Relaxed crystal structures

PbEu3Te4 (Pmmm), relaxed in r2SCAN+rVV10:
{"group": "Pmmm", "cell": {"a": 4.608, "b": 6.52, "c": 9.239}, "sites": [["Pb", "1a", 0, 0, 0], ["Eu", "1c", 0, 0, 0.5], ["Eu", "2t", 0.5, 0.5, 0.2497], ["Te", "1e", 0, 0.5, 0], ["Te", "1g", 0, 0.5, 0.5], ["Te", "2s", 0.5, 0, 0.2508]]}

EuClF (P4/nmm), relaxed in r2SCAN+rVV10:
{"group": "P4/nmm", "origin": 2, "cell": {"a": 4.056, "c": 6.929}, "sites": [["Eu", "2c", 0.25, 0.25, 0.2065], ["F", "2a", 0.75, 0.25, 0], ["Cl", "2c", 0.25, 0.25, 0.6452]]}

EuIF (P4/nmm), relaxed in r2SCAN+rVV10:
{"group": "P4/nmm", "origin": 2, "cell": {"a": 4.197, "c": 8.773}, "sites": [["Eu", "2c", 0.25, 0.25, 0.1547], ["F", "2a", 0.75, 0.25, 0], ["I", "2c", 0.25, 0.25, 0.6678]]}

CsEuF3 (Pm-3m), relaxed in r2SCAN+rVV10:
{"group": "Pm-3m", "cell": {"a": 4.746}, "sites": [["Cs", "1a", 0, 0, 0], ["Eu", "1b", 0.5, 0.5, 0.5], ["F", "3c", 0, 0.5, 0.5]]}

EuICl (P4/nmm), relaxed in r2SCAN+rVV10:
{"group": "P4/nmm", "origin": 2, "cell": {"a": 4.702, "c": 8.183}, "sites": [["Eu", "2c", 0.25, 0.25, 0.2167], ["Cl", "2a", 0.75, 0.25, 0], ["I", "2c", 0.25, 0.25, 0.6363]]}

LiEuF3 (Pm-3m), relaxed in r2SCAN+rVV10:
{"group": "Pm-3m", "cell": {"a": 3.798}, "sites": [["Eu", "1a", 0, 0, 0], ["Li", "1b", 0.5, 0.5, 0.5], ["F", "3c", 0, 0.5, 0.5]]}

Eu2IBrF2 (P4mm), relaxed in r2SCAN+rVV10:
{"group": "P4mm", "cell": {"a": 4.181, "c": 7.965}, "sites": [["Eu", "1a", 0, 0, 0.172], ["Eu", "1b", 0.5, 0.5, 0.8276], ["F", "2c", 0.5, 0, -0.007], ["Br", "1b", 0.5, 0.5, 0.3123], ["I", "1a", 0, 0, 0.6281]]}

EuIBr (P3m1), relaxed in r2SCAN+rVV10:
{"group": "P3m1", "cell": {"a": 4.549, "c": 6.559}, "sites": [["Eu", "1a", 0, 0, 0], ["Br", "1b", "1/3", "2/3", 0.2273], ["I", "1c", "2/3", "1/3", 0.7112]]}

EuIF (Pnma), relaxed in r2SCAN+rVV10:
{"group": "Pnma", "cell": {"a": 7.623, "b": 4.18, "c": 9.96}, "sites": [["Eu", "4c", 0.19, 0.25, 0.0786], ["F", "4c", 0.8816, 0.25, 0.026], ["I", "4c", 0.4769, 0.25, 0.8205]]}

EuIF (R-3m), relaxed in r2SCAN+rVV10:
{"group": "R-3m", "cell": {"a": 4.276, "c": 32.024}, "sites": [["Eu", "6c", 0, 0, 0.3836], ["F", "6c", 0, 0, 0.3075], ["I", "6c", 0, 0, 0.1131]]}
